Relaxed surfaces of Sr16Mn8O29 (P1)

Miller indices refer to the conventional cell with roughly a = 6.8 Å, b = 10.3 Å, c = 10.8 Å, alpha = 90.1°, beta = 90.0°, gamma = 104.2°. A slab's termination, or an adsorbate's site, needn't be the most stable one. Unless it was free, the lattice is the bulk crystal's, which may come from another functional.

A (1-10) slab with H2O added as an adsorbate (H2Mn16O59Sr32), relaxed in r2SCAN+U with the first 37 atoms held:
109
Lattice="10.803 0 0 0.0276 10.8073 0 0 0 25.6613" pbc="T T F"
O 5.615 0.189 6.541
O 8.09 2.647 6.493
Sr 5.522 2.804 6.458
O 2.902 2.908 6.53
O 5.363 5.371 6.488
O 0.067 5.46 6.498
O 8.182 8.146 6.492
O 2.652 8.318 6.506
O 0.245 10.737 6.5
Sr 2.826 0.129 6.606
Sr 2.704 5.582 6.6
Sr 0.021 8.1 6.567
Sr 8.304 10.782 6.6
Sr 0.099 2.756 6.736
Sr 8.164 5.44 6.705
Sr 5.484 8.19 6.738
Mn 0.1 0.003 8.425
Mn 5.501 0.132 8.447
O 1.495 1.283 8.43
O 9.378 1.331 8.41
O 4.421 1.712 8.425
Mn 8.158 2.732 8.42
Mn 2.853 2.813 8.436
O 6.702 3.978 8.409
O 9.642 4.105 8.442
O 1.555 4.246 8.439
Mn 5.456 5.439 8.412
Mn 0.079 5.489 8.437
O 4.066 6.684 8.416
O 9.44 6.711 8.443
O 6.834 6.912 8.434
O 1.289 6.975 8.426
Mn 2.729 8.215 8.431
Mn 8.214 8.152 8.435
O 9.697 9.366 8.412
O 3.995 9.609 8.426
O 6.955 9.627 8.442
Sr 0.131 2.747 10.224
Sr 8.168 5.421 10.234
Sr 5.466 8.203 10.222
Sr 2.829 0.164 10.31
Sr 2.718 5.59 10.296
Sr 10.813 8.095 10.31
Sr 8.278 10.785 10.286
O 5.564 0.163 10.409
O 8.11 2.645 10.381
Sr 5.538 2.798 10.381
O 2.902 2.9 10.386
O 5.375 5.375 10.354
O 0.08 5.455 10.44
O 8.181 8.149 10.425
O 2.667 8.32 10.388
O 0.211 10.747 10.372
O 8.191 0.033 12.749
O 0.21 2.651 12.735
O 8.077 5.339 12.741
O 5.374 8.115 12.741
Sr 0.021 0.003 12.834
O 2.73 0.26 12.814
O 5.533 2.838 12.809
Sr 5.495 5.524 12.775
O 2.882 5.615 12.791
O 0.067 8.159 12.758
Sr 8.288 2.677 12.855
Sr 2.864 2.873 12.901
Sr 0.092 5.436 12.938
Sr 8.152 8.14 12.925
Sr 2.708 8.277 12.864
Sr 5.493 0.09 12.971
Mn 2.718 0.085 14.729
Mn 8.195 0.054 14.72
O 9.685 1.271 14.719
O 6.946 1.521 14.699
Mn 0.13 2.707 14.725
Mn 5.53 2.85 14.738
O 1.494 4.002 14.729
O 9.39 4.045 14.717
O 4.406 4.413 14.742
Mn 8.16 5.443 14.705
Mn 2.843 5.514 14.732
O 6.704 6.694 14.713
O 9.636 6.812 14.694
O 1.553 6.946 14.735
Mn 0.075 8.191 14.715
Mn 5.46 8.164 14.737
O 9.442 9.419 14.737
O 6.844 9.621 14.731
O 1.289 9.692 14.68
O 4.05 9.371 14.761
O 3.945 1.489 14.94
Sr 0.07 5.473 16.414
Sr 8.159 8.122 16.445
Sr 8.313 2.716 16.549
Sr 5.575 0.182 16.57
O 0.249 2.62 16.638
O 5.809 3.037 16.566
O 8.141 5.405 16.638
O 2.91 5.6 16.647
O 5.385 8.058 16.65
Sr 2.707 8.197 16.576
Sr 10.732 10.768 16.589
O 8.159 0.071 16.672
Sr 2.902 2.97 16.694
Sr 5.57 5.527 16.695
O 0.062 8.151 16.656
O 2.435 10.763 16.723
H 2.982 0.423 17.403
O 3.987 1.251 18.283
H 3.84 1.081 19.214
